Relaxed surfaces of Hf3ZrC2 (R-3m)

Miller indices refer to the conventional cell with roughly a = 6.6 Å, c = 16.1 Å. A slab's termination, or an adsorbate's site, needn't be the most stable one. Unless it was free, the lattice is the bulk crystal's, which may come from another functional.

A (01-12) slab (12 C, 18 Hf and 6 Zr atoms), relaxed in r2SCAN with the first 12 atoms held:
36
Lattice="6.5568 0 0 0 6.5766 0 0 0 26.7283" pbc="T T F"
Hf 4.889 1.559 12.143
Hf 4.889 5.017 12.143
C 3.259 0 12.209
C 6.537 0 12.209
Hf 1.628 1.559 12.275
Hf 1.628 5.017 12.275
Hf 0.064 0 14.477
Zr 3.206 0 14.501
C 1.609 1.644 14.531
C 1.609 4.932 14.531
Zr 0.013 3.288 14.561
Hf 3.155 3.288 14.585
C 0.018 3.288 7.494
C 3.269 3.288 7.517
Hf 4.925 1.747 7.686
Hf 1.636 1.78 7.689
Hf 1.636 4.797 7.689
Hf 4.925 4.829 7.686
Zr 3.321 0 9.904
Hf 6.443 0 9.918
C 4.907 1.655 9.899
Hf 3.342 3.288 9.861
Zr 6.522 3.288 9.886
C 4.907 4.922 9.899
Hf 1.593 1.734 16.806
C 3.249 3.288 16.835
C 6.51 3.288 16.842
Hf 1.593 4.843 16.806
Hf 4.889 1.712 16.882
Hf 4.889 4.864 16.882
Zr 3.322 0 19.048
Hf 6.373 0 19.022
Hf 3.341 3.288 19.05
Zr 6.439 3.288 19.089
C 4.864 1.627 19.204
C 4.864 4.949 19.204

A (0001) slab (8 C, 12 Hf and 4 Zr atoms), relaxed in r2SCAN with the first 12 atoms held:
24
Lattice="6.5766 0 0 -3.2883 5.6955 0 0 0 24.3097" pbc="T T F"
C 0 1.899 10.173
C -1.644 4.746 10.173
C 1.644 4.746 10.173
Zr 0 0 11.457
Hf -1.559 2.897 11.464
Hf 1.559 2.897 11.464
Hf 0 5.597 11.464
C 0 3.797 12.846
Zr 3.288 1.899 14.234
Hf 0 1.997 14.227
Hf -1.559 4.697 14.227
Hf 1.559 4.697 14.227
C 0 0 7.783
Hf 1.563 0.902 8.868
Hf 5.014 0.902 8.868
Zr 0 3.797 8.876
Hf 3.288 3.891 8.868
C -1.64 2.85 15.517
C 1.64 2.85 15.517
C 0 5.691 15.517
Hf 1.746 1.008 16.786
Hf 4.831 1.008 16.786
Hf 3.288 3.679 16.786
Zr 0 3.797 16.804

A (10-11) slab (8 C, 12 Hf and 4 Zr atoms), relaxed in r2SCAN with the first 12 atoms held:
24
Lattice="6.5568 0 0 -3.2586 5.6898 0 0 0 24.375" pbc="T T F"
Hf 4.926 0.945 10.059
Hf 1.631 1.053 10.135
Zr 0.052 3.771 10.149
Hf 3.195 3.751 10.135
C 1.649 2.845 11.508
Hf 0.103 1.939 12.881
Zr 3.246 1.919 12.867
Hf 1.667 4.637 12.881
Hf -1.628 4.744 12.957
C 1.649 0.944 14.192
C 0.02 3.789 14.192
C 3.298 3.789 14.192
Hf 3.372 0.067 7.538
Zr 6.468 0.051 7.484
Hf 4.916 2.731 7.538
Hf 1.631 2.855 7.602
C 0 1.9 8.821
C 3.275 1.903 8.834
C 1.649 4.746 8.821
Hf 1.664 2.836 15.42
Hf -1.622 2.933 15.522
Hf -0.053 5.639 15.522
Zr -3.193 5.652 15.575
C -1.602 4.73 16.606

A (02-21) slab (16 C, 24 Hf and 8 Zr atoms), relaxed in r2SCAN with the first 17 atoms held:
48
Lattice="6.5766 0 0 -3.2883 10.8583 0 0 0 26.9257" pbc="T T F"
C 0 1.968 11.706
Hf 1.559 0.45 12.351
Hf 5.017 0.45 12.351
Zr 0 5.864 12.398
Hf 3.288 5.854 12.496
C 1.644 4.433 13.108
C 4.932 4.433 13.108
C 3.288 9.862 13.108
Hf 0 3.013 13.72
Zr 3.288 3.003 13.818
Hf -1.729 8.416 13.865
Hf 1.729 8.416 13.865
C 3.288 6.899 14.51
Hf 1.729 5.381 15.155
Hf 4.848 5.381 15.155
Zr 3.288 10.795 15.202
Hf 0 10.785 15.299
C 0 10.59 7.742
Hf -1.532 9.314 8.348
Hf 1.532 9.314 8.348
C 0 7.794 8.933
Zr 3.288 0.885 9.513
Hf 0 0.891 9.703
Hf -1.519 6.403 9.708
Hf 1.519 6.403 9.708
C 0 4.89 10.221
C -1.633 10.358 10.313
C 1.633 10.358 10.313
Hf 0 8.876 11.024
Zr 3.288 8.898 11.015
Hf 1.558 3.503 11.059
Hf 5.018 3.503 11.059
C 3.288 3.935 15.893
C -1.646 9.353 15.938
C 1.646 9.353 15.938
Hf 3.288 7.922 16.511
Hf 1.716 2.473 16.602
Hf 4.861 2.473 16.602
Zr 0 7.933 16.643
C 3.288 0.973 17.275
Hf 0 4.745 17.942
Hf -1.521 10.327 17.95
Hf 1.521 10.327 17.95
Zr 3.288 4.841 17.952
C 1.626 3.446 18.697
C 4.951 3.446 18.697
Zr 0 1.936 19.15
Hf 3.288 2.031 19.216
